Relaxed point defects in Sr4PI5 (C2/m)

Each is one defect in a periodic cell, named by the atoms that it adds and removes. Nearby atoms may have rearranged, and its site needn't be the most stable one. Unless it was free, the lattice is the bulk crystal's, which may come from another functional.

One I vacancy (I24P5Sr20, charge +1), relaxed in r2SCAN+rVV10:
49
Lattice="10.0384 -6.8817 -0.0501 2.2494 9.1756 -8.7627 7.789 6.8817 8.7127" pbc="T T T"
P 12.272 2.291 -8.781
I 8.527 4.567 -7.32
Sr 11.825 4.654 -6.912
I 14.858 4.562 -5.727
I 4.833 6.875 -5.698
I 11.161 -2.218 -4.434
I 11.165 6.804 -4.439
I 7.471 0.026 -3.139
I 7.461 4.586 -3.123
I 7.406 9.145 -3.129
Sr 10.511 -4.594 -2.062
Sr 10.511 9.158 -2.058
Sr 10.503 -0.072 -1.954
Sr 10.498 4.686 -1.932
I 3.778 2.301 -1.468
I 13.797 4.586 -1.538
I 3.76 6.894 -1.496
I 13.823 9.163 -1.529
Sr 7.095 -2.286 -0.857
Sr 17.148 9.167 -0.906
Sr 7.112 11.446 -0.879
Sr 7.122 2.297 -0.849
Sr 7.108 6.891 -0.828
P 10.058 2.295 -0.088
P 10.048 11.447 -0.093
P 10.041 -2.296 -0.05
P 10.036 6.901 -0.017
Sr 12.972 2.3 0.749
Sr 12.974 11.456 0.721
Sr 12.984 -2.302 0.76
Sr 2.92 -0.004 0.794
Sr 12.972 6.902 0.77
I 6.262 0.001 1.417
I 16.299 2.312 1.369
I 6.262 4.584 1.416
I 16.325 6.874 1.377
Sr 9.585 13.662 1.823
Sr 9.571 9.191 1.949
Sr 9.57 0.007 1.959
Sr 9.573 4.589 1.968
I 12.674 -0.003 3.008
I 12.679 4.592 3.018
I 12.674 9.204 3.029
I 8.918 2.286 4.325
I 8.923 6.899 4.334
I 15.2 2.299 5.603
I 5.15 4.577 5.64
Sr 8.257 4.589 6.688
I 11.568 4.592 7.235

One I vacancy (I24P5Sr20, charge -1), relaxed in r2SCAN+rVV10:
49
Lattice="10.0384 -6.8817 -0.0501 2.2494 9.1756 -8.7627 7.789 6.8817 8.7127" pbc="T T T"
I 8.524 4.575 -7.339
Sr 11.832 4.584 -6.829
I 4.929 6.912 -5.676
I 4.917 11.457 -5.724
I 11.156 2.286 -4.44
I 11.136 6.866 -4.437
I 7.394 0.021 -3.098
I 7.423 4.624 -3.095
Sr 10.501 -4.591 -2.055
Sr 10.508 -0.008 -2.048
Sr 10.531 4.576 -2.02
Sr 10.369 9.172 -2.03
I 3.781 2.289 -1.478
I 13.849 4.558 -1.536
I 3.78 6.901 -1.474
I 13.786 9.168 -1.506
Sr 7.183 7.077 -0.899
Sr 17.147 9.118 -0.87
Sr 7.186 11.271 -0.885
Sr 7.135 -2.291 -0.82
Sr 7.127 2.332 -0.823
P 10.039 -6.862 -0.055
P 10.054 -2.295 -0.053
P 10.109 6.797 -0.053
P 10.113 11.553 -0.058
P 10.03 2.265 -0.047
Sr 12.98 -2.286 0.723
Sr 12.949 2.309 0.744
Sr 12.979 6.864 0.736
Sr 12.964 11.479 0.739
Sr 2.907 -0.018 0.766
I 6.248 0.005 1.423
I 6.281 4.664 1.386
I 16.335 6.793 1.354
I 16.189 2.289 1.548
Sr 9.497 9.173 1.785
Sr 9.567 -0.004 1.942
Sr 9.581 4.594 1.932
Sr 9.601 13.756 1.928
I 12.661 -0.016 3.007
I 12.681 4.585 3.033
I 12.6 9.171 2.983
I 8.874 2.289 4.321
I 8.92 6.906 4.31
I 8.923 11.453 4.312
I 15.165 2.275 5.658
I 5.174 4.532 5.673
Sr 8.278 4.598 6.726
I 11.604 4.604 7.222

One P vacancy (I25P4Sr20, charge +3), relaxed in r2SCAN+rVV10:
49
Lattice="10.0384 -6.8817 -0.0501 2.2494 9.1756 -8.7627 7.789 6.8817 8.7127" pbc="T T T"
I 8.605 4.291 -8.021
Sr 11.498 4.992 -6.666
Sr 5.966 9.198 -6.702
I 14.529 4.786 -5.473
I 4.42 6.782 -5.411
I 11.004 2.354 -4.685
I 11.219 7.045 -4.313
I 7.526 0.073 -3.26
I 7.2 9.107 -3.305
I 7.409 4.569 -3.189
Sr 10.591 0.086 -2.071
Sr 0.827 2.518 -2.063
Sr 10.5 4.604 -2.051
Sr 10.228 9.144 -2.02
I 13.776 4.659 -1.518
I 13.347 9.367 -1.476
I 3.763 6.819 -1.352
Sr 7.21 -2.301 -1.125
Sr 7.053 11.484 -1.003
Sr 7.203 2.27 -0.89
Sr 7.056 6.799 -0.864
I 3.783 1.924 -0.825
P 10.131 -2.33 -0.077
P 10.131 2.304 -0.07
P 9.959 6.869 -0.038
P 9.957 11.503 -0.032
I 16.31 7.253 0.714
Sr 13.033 2.373 0.758
Sr 12.888 6.903 0.784
Sr 13.034 -2.313 0.899
Sr 12.879 11.474 1.008
I 16.327 2.351 1.248
I 6.741 -0.202 1.363
I 6.312 4.514 1.412
Sr 9.86 0.028 1.912
Sr 9.59 4.569 1.943
Sr 19.264 6.655 1.955
Sr 9.5 9.088 1.964
I 12.68 4.604 3.082
I 12.889 0.065 3.199
I 12.567 9.103 3.151
I 8.866 2.126 4.201
I 8.918 11.469 4.327
I 9.081 6.818 4.576
I 15.671 2.389 5.301
I 5.555 4.38 5.364
Sr 14.123 -0.027 6.59
Sr 8.584 4.18 6.556
I 11.479 4.886 7.904

One P vacancy (I25P4Sr20, charge +1), relaxed in r2SCAN+rVV10:
49
Lattice="10.0384 -6.8817 -0.0501 2.2494 9.1756 -8.7627 7.789 6.8817 8.7127" pbc="T T T"
I 8.526 4.564 -7.358
Sr 11.812 4.689 -6.764
I 14.92 4.579 -5.766
I 4.873 6.896 -5.715
I 11.17 2.298 -4.491
I 11.168 6.908 -4.431
I 7.412 -0.005 -3.116
I 7.406 4.589 -3.127
I 7.388 9.178 -3.111
Sr 10.529 -4.514 -2.078
Sr 10.513 0.027 -2.045
Sr 10.506 4.587 -2.041
Sr 10.476 9.156 -2.032
I 3.778 2.274 -1.476
I 13.824 4.601 -1.538
I 3.779 6.879 -1.492
I 13.788 9.173 -1.542
Sr 7.137 2.303 -0.851
Sr 17.039 9.168 -0.943
Sr 7.126 -2.288 -0.845
Sr 7.11 6.873 -0.838
Sr 7.101 11.458 -0.837
P 10.05 -2.315 -0.055
P 10.052 2.294 -0.058
P 10.039 11.486 -0.05
P 10.034 6.879 -0.048
Sr 12.988 -2.284 0.728
Sr 12.976 2.303 0.731
Sr 12.949 6.867 0.743
Sr 12.964 11.458 0.744
Sr 3.051 0.001 0.818
I 6.299 -0.001 1.436
I 16.309 2.298 1.386
I 6.263 4.574 1.425
I 16.314 6.904 1.359
Sr 9.614 0.015 1.925
Sr 9.578 4.587 1.934
Sr 9.572 9.144 1.939
Sr 9.562 13.688 1.969
I 12.704 -0.004 3.004
I 12.678 4.585 3.022
I 12.674 9.173 3.008
I 8.923 2.262 4.32
I 8.917 11.469 4.325
I 8.908 6.874 4.381
I 15.219 2.285 5.607
I 5.18 4.586 5.651
Sr 8.281 4.477 6.657
I 11.565 4.594 7.245

One P vacancy (I25P4Sr20, charge +2, atomic moments summing to 0.2 μB), relaxed in r2SCAN+rVV10:
49
Lattice="10.0384 -6.8817 -0.0501 2.2494 9.1756 -8.7627 7.789 6.8817 8.7127" pbc="T T T"
I 8.536 4.535 -7.44
Sr 11.769 4.816 -6.697
I 14.868 4.612 -5.744
I 4.797 6.896 -5.678
I 11.164 2.323 -4.546
I 11.164 6.968 -4.399
I 7.445 0.005 -3.148
I 7.418 4.601 -3.143
I 7.312 9.176 -3.101
Sr 10.589 -4.453 -2.12
Sr 10.538 0.062 -2.06
Sr 10.506 4.603 -2.041
Sr 10.374 9.148 -2.017
I 13.646 9.194 -1.566
I 13.807 4.635 -1.531
I 3.78 6.879 -1.491
I 3.787 2.195 -1.417
Sr 16.811 9.169 -1.104
Sr 7.16 -2.284 -0.899
Sr 7.177 2.306 -0.879
Sr 7.084 6.852 -0.832
Sr 7.06 11.458 -0.827
P 10.081 -2.326 -0.071
P 10.083 2.3 -0.072
P 10.006 6.872 -0.035
P 10.008 11.498 -0.037
Sr 13.027 -2.287 0.721
Sr 13.006 2.322 0.727
Sr 12.912 6.867 0.771
Sr 12.928 11.455 0.79
Sr 3.277 0.004 0.984
I 16.302 6.983 1.306
I 16.311 2.29 1.386
I 6.278 4.539 1.424
I 6.441 -0.023 1.452
Sr 9.712 0.023 1.909
Sr 9.579 4.57 1.933
Sr 9.551 9.111 1.952
Sr 9.501 13.627 2.01
I 12.777 -0.004 2.994
I 12.667 4.577 3.036
I 12.644 9.171 3.038
I 8.932 2.201 4.292
I 8.918 11.469 4.326
I 8.924 6.848 4.439
I 15.294 2.282 5.564
I 5.222 4.552 5.63
Sr 8.318 4.353 6.588
I 11.548 4.63 7.331

One Sr vacancy (I25P5Sr19, charge -2), relaxed in r2SCAN+rVV10:
49
Lattice="10.0384 -6.8817 -0.0501 2.2494 9.1756 -8.7627 7.789 6.8817 8.7127" pbc="T T T"
I 8.523 4.554 -7.308
Sr 11.915 4.476 -6.858
I 14.904 4.591 -5.715
I 4.86 6.875 -5.646
I 11.124 2.279 -4.39
I 11.15 6.863 -4.417
I 7.423 -0.014 -3.105
I 7.414 4.573 -3.073
I 7.387 9.187 -3.082
Sr 10.571 -4.668 -1.962
Sr 10.512 -0.052 -2.02
Sr 10.502 4.581 -2.031
Sr 10.497 9.201 -2.044
I 3.821 2.38 -1.546
I 13.824 4.586 -1.511
I 13.77 9.183 -1.522
I 3.786 6.872 -1.431
Sr 17.086 9.185 -0.946
Sr 7.088 -2.305 -0.789
Sr 7.052 2.243 -0.796
Sr 7.124 6.884 -0.837
Sr 7.167 11.516 -0.837
P 19.854 9.169 -0.161
P 10.043 2.292 -0.054
P 10.054 11.476 -0.053
P 10.048 -2.311 -0.042
P 10.037 6.889 -0.048
Sr 12.945 2.276 0.719
Sr 12.957 6.893 0.716
Sr 12.964 -2.426 0.761
Sr 12.994 11.613 0.762
I 16.308 2.315 1.35
I 6.295 -0.012 1.431
I 6.281 4.619 1.434
I 16.277 6.866 1.365
Sr 9.548 -0.034 1.932
Sr 9.571 4.574 1.928
Sr 9.603 9.221 1.938
Sr 9.665 13.863 1.911
I 12.697 -0.004 2.983
I 12.681 4.585 2.968
I 12.713 9.181 2.963
I 8.918 2.309 4.332
I 18.892 4.586 4.254
I 8.931 6.894 4.289
I 15.249 2.334 5.572
I 5.217 4.565 5.627
Sr 8.349 4.689 6.805
I 11.626 4.495 7.156

One Sr vacancy (I25P5Sr19, charge -1, atomic moments summing to 0.4 μB), relaxed in r2SCAN+rVV10:
49
Lattice="10.0384 -6.8817 -0.0501 2.2494 9.1756 -8.7627 7.789 6.8817 8.7127" pbc="T T T"
I 8.535 4.556 -7.319
Sr 11.868 4.615 -6.783
I 4.828 6.991 -5.753
I 4.842 11.384 -5.747
I 11.107 2.284 -4.434
I 11.142 6.882 -4.406
I 7.431 -0.013 -3.108
I 7.407 4.571 -3.083
I 7.399 9.181 -3.1
Sr 10.618 -4.555 -2.02
Sr 10.517 -0.016 -2.014
Sr 10.498 4.571 -2.031
Sr 10.492 9.188 -2.036
I 3.81 2.347 -1.523
I 13.822 4.591 -1.519
I 13.786 9.199 -1.511
I 3.78 6.854 -1.439
Sr 17.035 9.186 -0.915
Sr 7.143 11.484 -0.854
Sr 7.088 -2.273 -0.799
Sr 7.06 2.244 -0.797
Sr 7.115 6.878 -0.843
P 19.902 9.17 -0.153
P 10.05 2.294 -0.051
P 10.038 6.887 -0.052
P 10.044 11.479 -0.052
P 10.053 -2.313 -0.047
Sr 12.958 2.274 0.725
Sr 12.948 6.884 0.726
Sr 12.986 -2.419 0.773
Sr 12.983 11.608 0.781
I 6.31 -0.019 1.43
I 16.313 2.315 1.357
I 6.291 4.608 1.443
I 16.3 6.884 1.355
Sr 9.557 -0.02 1.924
Sr 9.582 4.578 1.928
Sr 9.597 9.187 1.933
Sr 9.607 13.742 1.978
I 12.693 -0.014 2.991
I 12.693 4.58 2.987
I 12.703 9.192 2.969
I 8.918 2.289 4.319
I 18.858 4.585 4.252
I 8.931 6.89 4.325
I 15.28 2.285 5.634
I 5.248 4.613 5.666
Sr 8.39 4.564 6.731
I 11.62 4.51 7.183

One interstitial I atom (I26P5Sr20, charge +1), loosely relaxed in r2SCAN+rVV10:
51
Lattice="10.0384 -6.8817 -0.0501 2.2494 9.1756 -8.7627 7.789 6.8817 8.7127" pbc="T T T"
I 11.916 2.399 -7.696
I 8.609 4.51 -7.379
Sr 11.852 5.169 -6.327
I 5.018 7.011 -5.817
I 4.942 11.354 -5.84
I 10.604 7.097 -4.286
I 11.221 2.372 -4.201
I 7.342 13.465 -3.084
I 7.366 0.053 -3.002
I 7.383 4.639 -3.019
I 7.355 9.195 -2.901
Sr 10.512 -4.196 -2.014
Sr 10.465 0.116 -1.918
Sr 10.478 4.625 -1.873
Sr 10.484 9.119 -1.785
I 13.791 0.047 -1.453
I 3.78 2.517 -1.523
I 13.799 4.597 -1.387
I 13.817 9.084 -1.43
Sr 17.211 9.121 -1.186
Sr 7.086 2.358 -0.761
Sr 7.062 -2.261 -0.747
Sr 7.103 6.857 -0.692
Sr 7.062 11.403 -0.59
P 10.019 -2.203 0.106
P 10.005 2.334 0.062
P 10.037 6.854 0.146
P 10.048 11.372 0.174
Sr 2.928 -0.011 0.421
Sr 13.002 -2.227 0.821
Sr 12.932 2.291 0.875
Sr 12.998 6.862 0.911
Sr 13.068 11.395 0.851
I 6.15 0.051 1.43
I 16.403 7.012 1.372
I 16.255 2.196 1.537
I 6.253 4.573 1.563
Sr 9.488 0.078 1.97
Sr 9.565 4.558 2.083
Sr 9.555 9.054 2.14
Sr 9.68 13.353 2.315
I 12.585 -0.047 3.135
I 12.671 4.573 3.135
I 12.663 9.188 3.157
I 18.412 4.601 4.283
I 9.074 2.098 4.393
I 8.894 6.79 4.488
I 15.18 2.426 5.623
Sr 8.22 4.05 6.647
I 11.576 4.365 7.21
P 8.132 6.807 7.377

One interstitial I atom (I26P5Sr20, charge -1), relaxed in r2SCAN+rVV10:
51
Lattice="10.0384 -6.8817 -0.0501 2.2494 9.1756 -8.7627 7.789 6.8817 8.7127" pbc="T T T"
I 8.513 4.506 -7.427
Sr 11.806 4.612 -6.891
I 4.881 6.806 -5.714
I 11.12 2.31 -4.497
I 11.118 6.845 -4.447
I 7.448 9.315 -3.248
I 7.301 0.18 -3.004
I 7.349 4.423 -3.012
Sr 10.543 -4.611 -2.064
Sr 10.597 9.213 -2.116
Sr 10.408 0.055 -2.048
Sr 10.464 4.555 -2.02
I 13.719 0.13 -1.695
I 3.806 2.272 -1.459
I 13.803 4.595 -1.542
I 13.923 8.985 -1.414
Sr 7.135 -2.422 -1.097
Sr 7.16 7.011 -1.103
Sr 17.219 9.117 -0.878
Sr 7.128 11.513 -0.885
Sr 7.029 2.315 -0.4
P 9.985 -2.293 -0.126
P 10.026 6.894 -0.1
P 10.049 11.469 -0.109
P 10.053 2.303 -0.034
Sr 12.892 -2.224 0.566
Sr 12.984 11.46 0.637
Sr 12.944 2.283 0.719
Sr 2.923 0.012 0.846
Sr 12.911 6.843 0.766
I 6.06 5.214 1.178
I 6.175 -0.591 1.276
I 16.303 2.378 1.26
I 16.324 6.84 1.398
Sr 9.547 9.175 1.864
Sr 9.593 13.747 1.897
Sr 9.457 0.106 2.041
Sr 9.483 4.514 2.01
I 12.66 -4.474 2.945
I 12.666 -0.078 2.913
I 7.115 2.378 2.999
I 12.725 4.595 2.996
I 12.636 9.212 2.973
I 18.903 4.583 4.249
I 8.973 6.887 4.305
I 10.195 2.225 4.848
I 15.25 2.104 5.461
I 5.145 4.621 5.628
Sr 8.311 4.509 6.607
I 11.562 4.718 7.274
P 7.83 6.852 8.675

One interstitial P atom (I25P6Sr20, charge +1), loosely relaxed in r2SCAN+rVV10:
51
Lattice="10.0384 -6.8817 -0.0501 2.2494 9.1756 -8.7627 7.789 6.8817 8.7127" pbc="T T T"
I 8.486 4.63 -7.2
Sr 11.816 4.597 -6.51
I 4.911 7.089 -5.792
I 14.981 4.59 -5.559
I 1.429 4.666 -4.419
I 11.153 2.229 -4.342
I 11.171 6.926 -4.317
I 7.542 -0.165 -3.074
I 7.527 4.584 -3.08
I 7.38 9.185 -3.008
Sr 10.607 -0.083 -2.009
Sr 10.58 4.553 -1.96
Sr 10.471 9.216 -2
I 4.179 2.259 -1.675
I 13.73 9.2 -1.472
I 13.862 4.537 -1.438
I 3.834 6.78 -1.414
Sr 7.263 2.234 -0.837
Sr 7.161 6.833 -0.783
Sr 16.952 9.242 -0.768
Sr 7.121 11.507 -0.783
Sr 6.932 -2.311 -0.744
P 10.973 -4.592 -0.358
P 9.887 -6.561 -0.125
P 9.915 -2.614 -0.13
P 10.047 11.6 -0.051
P 10.16 2.156 -0.001
P 10.083 6.875 -0.027
Sr 2.967 0.286 0.706
Sr 3.012 4.288 0.689
Sr 13.061 2.195 0.811
Sr 12.99 6.881 0.757
Sr 12.966 11.578 0.76
I 16.338 6.903 1.449
I 6.328 -0.002 1.493
I 16.399 2.289 1.497
I 6.336 4.517 1.468
Sr 9.632 4.526 1.916
Sr 9.687 9.202 1.885
Sr 9.614 13.866 1.938
Sr 9.62 -0.035 2.036
I 12.72 -0.248 2.905
I 12.706 4.589 2.983
I 12.764 9.219 2.966
I 9.137 6.847 4.297
I 8.976 2.299 4.367
I 15.169 -2.178 5.712
I 14.512 2.287 5.67
Sr 17.643 2.341 5.784
Sr 8.237 4.641 6.667
I 11.478 4.723 7.269

One interstitial P atom (I25P6Sr20, charge +3), loosely relaxed in r2SCAN+rVV10:
51
Lattice="10.0384 -6.8817 -0.0501 2.2494 9.1756 -8.7627 7.789 6.8817 8.7127" pbc="T T T"
I 8.448 4.526 -7.342
Sr 11.673 4.555 -6.554
I 14.744 4.537 -5.453
I 4.571 6.619 -5.459
I 11.113 2.186 -4.378
I 11.196 6.902 -4.375
I 7.345 9.112 -3.197
Sr 2.241 2.841 -3.138
I 7.374 4.383 -3.106
I 7.328 -0.041 -3.011
Sr 10.452 -0.03 -2.083
Sr 10.423 9.196 -2.085
Sr 10.477 4.539 -2.028
I 13.733 4.578 -1.49
I 13.698 9.211 -1.485
I 3.627 6.425 -1.417
P 10.252 -4.824 -1.055
Sr 7.048 -2.483 -0.952
Sr 7.064 6.775 -0.966
Sr 16.96 9.189 -0.994
Sr 7.016 11.489 -0.986
I 4.055 1.965 -0.793
Sr 7.26 2.216 -0.687
P 10.157 -2.866 -0.159
P 9.98 6.86 -0.116
P 9.955 11.556 -0.116
P 10.11 2.149 -0.001
P 10.01 -6.641 0.051
Sr 12.995 2.219 0.709
Sr 12.87 6.866 0.758
Sr 12.835 11.44 0.786
Sr 13.136 -2.444 1.105
I 16.217 2.22 1.187
I 16.192 6.952 1.247
Sr 3.145 -0.177 1.4
I 6.479 -0.277 1.492
I 6.364 4.591 1.491
Sr 9.367 9.155 1.707
Sr 9.643 4.611 1.936
Sr 9.389 13.729 1.903
Sr 9.638 0.143 2.186
I 12.733 4.528 3.011
I 12.719 0.008 3.096
I 12.372 9.189 3.173
I 18.156 4.728 3.93
I 8.912 6.944 4.291
I 8.947 2.391 4.388
I 15.561 2.159 5.623
I 5.218 4.647 5.591
Sr 8.279 4.648 6.679
I 11.494 4.694 7.491

One interstitial P atom (I25P6Sr20, charge -1), relaxed in r2SCAN+rVV10:
51
Lattice="10.0384 -6.8817 -0.0501 2.2494 9.1756 -8.7627 7.789 6.8817 8.7127" pbc="T T T"
I 8.404 4.567 -7.407
Sr 11.864 4.455 -6.906
I 14.89 4.769 -5.573
I 4.823 6.73 -5.495
I 11.143 6.889 -4.457
I 11.173 2.317 -4.396
I 1.165 4.627 -4.37
I 7.465 0.011 -3.064
I 7.435 4.592 -3.079
I 7.243 9.228 -3.09
Sr 10.311 9.262 -2.094
Sr 10.563 -0.03 -2.015
Sr 10.518 4.639 -2.039
Sr 10.577 -4.707 -1.918
I 13.476 9.26 -1.637
I 13.805 4.672 -1.545
I 3.805 6.876 -1.417
Sr 16.632 9.268 -1.384
I 3.972 2.235 -1.319
Sr 7.108 11.641 -0.851
Sr 7.241 -2.355 -0.801
Sr 7.232 2.303 -0.809
Sr 7.101 6.897 -0.825
P 19.084 9.247 -0.31
P 9.99 6.945 -0.068
P 9.99 11.561 -0.081
P 10.148 -2.299 -0.007
P 10.142 2.323 -0.036
P 1.068 0.019 0.244
Sr 13.034 2.373 0.703
Sr 12.9 6.958 0.707
Sr 12.898 11.608 0.717
Sr 13.031 -2.366 0.754
I 16.332 2.39 1.309
I 16.16 7.01 1.256
Sr 3.508 -0.008 1.36
I 6.331 4.61 1.436
I 6.67 0.011 1.534
Sr 9.564 13.962 1.84
Sr 9.614 4.626 1.939
Sr 9.566 9.286 1.925
Sr 9.836 0.008 2.001
I 12.909 0.056 2.981
I 12.706 4.658 2.977
I 12.666 9.237 2.97
I 9 6.942 4.321
I 8.976 2.378 4.359
I 15.314 2.511 5.426
I 5.255 4.533 5.492
Sr 8.284 4.814 6.832
I 11.737 4.699 7.344

One interstitial P atom (I25P6Sr20, charge -3), loosely relaxed in r2SCAN+rVV10:
51
Lattice="10.0384 -6.8817 -0.0501 2.2494 9.1756 -8.7627 7.789 6.8817 8.7127" pbc="T T T"
P 2.28 9.053 -8.605
I 8.587 4.516 -7.234
Sr 11.928 4.538 -6.837
Sr 1.879 6.693 -6.462
I 5.156 7.115 -5.706
I 14.871 4.593 -5.506
I 11.12 2.266 -4.366
I 11.188 6.819 -4.316
I 3.161 4.369 -4.151
I 7.357 4.527 -3.014
I 7.473 9.179 -2.981
I 7.501 13.659 -2.993
I 7.204 0.085 -2.833
Sr 10.427 -0.084 -2.029
Sr 0.976 2.442 -1.981
Sr 10.424 4.482 -1.949
Sr 10.558 9.138 -1.892
I 13.847 4.388 -1.539
I 13.849 9.231 -1.452
I 13.822 0.068 -1.388
P 3.703 2.346 -0.923
Sr 7.175 -2.371 -0.763
Sr 7.124 6.818 -0.767
Sr 17.311 9.147 -0.813
Sr 7.197 11.414 -0.665
Sr 6.56 2.318 -0.645
P 10.039 -2.285 0.014
P 10.016 2.255 0.03
P 10.034 6.838 0.025
P 10.101 11.389 0.112
Sr 12.974 6.719 0.552
Sr 3.023 0.169 0.737
Sr 13.047 -2.431 0.781
Sr 12.902 2.21 0.82
Sr 12.995 11.423 1.05
I 16.268 6.922 1.246
I 6.257 9.043 1.436
I 6.343 -0.163 1.616
I 6.323 4.726 1.668
Sr 9.583 -0.041 1.971
Sr 9.596 4.525 1.996
Sr 9.656 9.227 2.23
I 13.008 8.776 2.885
I 12.747 4.557 3.012
I 12.659 -0.042 3.12
I 17.445 4.718 4.003
I 8.942 2.257 4.444
I 8.995 6.793 4.447
I 15.241 2.174 5.725
Sr 8.348 4.555 6.94
I 11.619 4.412 7.403

One interstitial P atom (I25P6Sr20, charge +2, atomic moments summing to 0.4 μB), loosely relaxed in r2SCAN+rVV10:
51
Lattice="10.0384 -6.8817 -0.0501 2.2494 9.1756 -8.7627 7.789 6.8817 8.7127" pbc="T T T"
I 8.471 4.625 -7.208
Sr 11.714 4.608 -6.407
I 4.897 7.096 -5.804
I 14.93 4.597 -5.598
I 11.152 2.211 -4.358
I 1.485 4.645 -4.362
I 11.166 6.979 -4.333
I 7.591 -0.192 -3.065
I 7.545 4.598 -3.086
I 7.371 9.191 -3.016
Sr 10.649 -0.028 -2.006
Sr 10.589 4.577 -1.954
Sr 10.447 9.216 -1.987
I 4.142 2.241 -1.706
I 13.701 9.195 -1.484
I 13.862 4.551 -1.446
I 3.853 6.807 -1.428
Sr 7.259 2.242 -0.876
Sr 6.882 -2.324 -0.771
Sr 7.167 6.844 -0.782
Sr 16.886 9.23 -0.789
Sr 7.104 11.498 -0.779
P 9.892 -6.498 -0.164
P 10.959 -4.604 -0.23
P 9.931 -2.693 -0.195
P 10.161 2.178 -0.011
P 10.086 6.879 -0.026
P 10.036 11.588 -0.039
Sr 3.037 0.257 0.708
Sr 3.093 4.316 0.667
Sr 13.079 2.222 0.818
Sr 12.993 6.88 0.766
Sr 12.951 11.557 0.768
I 6.352 -0.004 1.476
I 6.35 4.498 1.452
I 16.349 6.917 1.458
I 6.374 9.172 1.575
Sr 9.638 4.547 1.913
Sr 9.694 9.182 1.896
Sr 9.604 13.783 1.965
Sr 9.628 0.067 2.059
I 12.715 -0.255 2.884
I 12.697 4.603 2.997
I 12.77 9.215 2.975
I 9.129 6.833 4.323
I 8.972 2.308 4.37
I 15.178 -2.171 5.712
I 14.53 2.268 5.651
Sr 17.647 2.333 5.762
Sr 8.237 4.571 6.653
I 11.464 4.706 7.26

One interstitial P atom (I25P6Sr20, charge -2, atomic moments summing to 0.5 μB), loosely relaxed in r2SCAN+rVV10:
51
Lattice="10.0384 -6.8817 -0.0501 2.2494 9.1756 -8.7627 7.789 6.8817 8.7127" pbc="T T T"
P 12.283 2.232 -8.712
I 8.564 4.549 -7.301
Sr 11.871 4.572 -6.787
I 14.884 4.581 -5.59
I 4.92 6.83 -5.646
I 11.138 2.294 -4.36
I 11.174 6.833 -4.315
I 3.24 3.735 -3.387
I 7.364 4.569 -2.957
I 7.42 9.164 -2.972
I 7.453 13.656 -2.998
I 7.293 0.064 -2.933
Sr 10.484 -0.075 -2.012
Sr 0.807 2.279 -1.856
Sr 10.438 4.517 -1.929
Sr 10.511 9.141 -1.896
I 13.836 9.19 -1.566
I 13.831 4.446 -1.51
I 13.843 0.114 -1.402
Sr 17.237 9.185 -0.896
Sr 7.173 -2.326 -0.782
P 3.764 2.159 -0.806
Sr 6.739 2.269 -0.677
Sr 7.136 6.858 -0.7
Sr 7.16 11.416 -0.657
P 10.039 -2.299 0.02
P 10.013 2.249 0.033
P 10.041 6.872 0.063
P 10.087 11.429 0.085
Sr 12.97 6.77 0.587
Sr 13.027 -2.392 0.725
Sr 12.916 2.254 0.834
Sr 13.023 11.467 0.756
Sr 2.963 0.02 0.866
I 16.255 6.989 1.23
I 16.306 2.203 1.44
I 6.303 -0.159 1.606
I 6.298 4.657 1.615
Sr 9.588 -0.043 1.988
Sr 9.58 4.538 2.002
Sr 9.573 13.738 2.055
Sr 9.736 9.294 2.312
I 13.095 8.991 2.741
I 12.717 4.603 3.028
I 12.691 -0.047 3.07
I 17.837 4.799 3.96
I 8.933 2.251 4.435
I 8.922 6.79 4.423
I 15.316 2.261 5.681
Sr 8.301 4.561 6.858
I 11.613 4.547 7.3

One interstitial Sr atom (I25P5Sr21, charge +2), loosely relaxed in r2SCAN+rVV10:
51
Lattice="10.0384 -6.8817 -0.0501 2.2494 9.1756 -8.7627 7.789 6.8817 8.7127" pbc="T T T"
P 12.254 2.313 -8.795
I 8.475 4.713 -7.328
Sr 11.721 4.637 -6.867
I 14.856 4.63 -5.81
I 4.933 6.963 -5.715
I 11.149 6.955 -4.454
I 11.22 2.358 -4.438
I 7.425 -0.018 -3.185
I 7.429 4.682 -3.133
I 17.357 6.885 -3.03
I 7.359 9.176 -3.005
Sr 10.485 -4.623 -2.095
Sr 10.523 0.02 -2.113
Sr 10.55 4.62 -2.061
Sr 10.572 9.15 -1.94
I 3.796 2.267 -1.507
I 13.877 4.611 -1.514
I 3.834 6.91 -1.54
I 13.837 9.194 -1.508
Sr 7.12 -2.349 -0.997
Sr 7.174 2.298 -1.008
Sr 7.159 6.864 -0.788
Sr 17.117 9.25 -0.762
Sr 7.106 11.467 -0.576
P 10.01 -2.299 -0.121
P 10.041 2.293 -0.079
P 10.058 6.882 -0.034
P 10.038 11.467 -0.02
Sr 12.9 -2.26 0.548
Sr 2.857 -0.026 0.683
Sr 12.985 2.282 0.702
Sr 13.003 6.887 0.773
Sr 12.963 11.481 0.783
I 6.259 -0.018 1.342
I 16.31 2.198 1.445
I 6.249 4.578 1.376
I 16.309 6.946 1.464
Sr 9.639 -0.036 1.856
Sr 9.673 4.595 1.901
Sr 9.608 9.149 2.004
Sr 9.593 13.78 1.998
I 12.715 -0.078 2.935
I 12.721 4.54 3.003
I 12.704 9.178 3.039
Sr 5.74 2.29 3.625
I 8.94 2.283 4.348
I 8.841 6.786 4.318
I 8.925 11.454 4.33
I 15.169 2.178 5.564
Sr 8.26 4.613 6.819
I 11.558 4.569 7.206
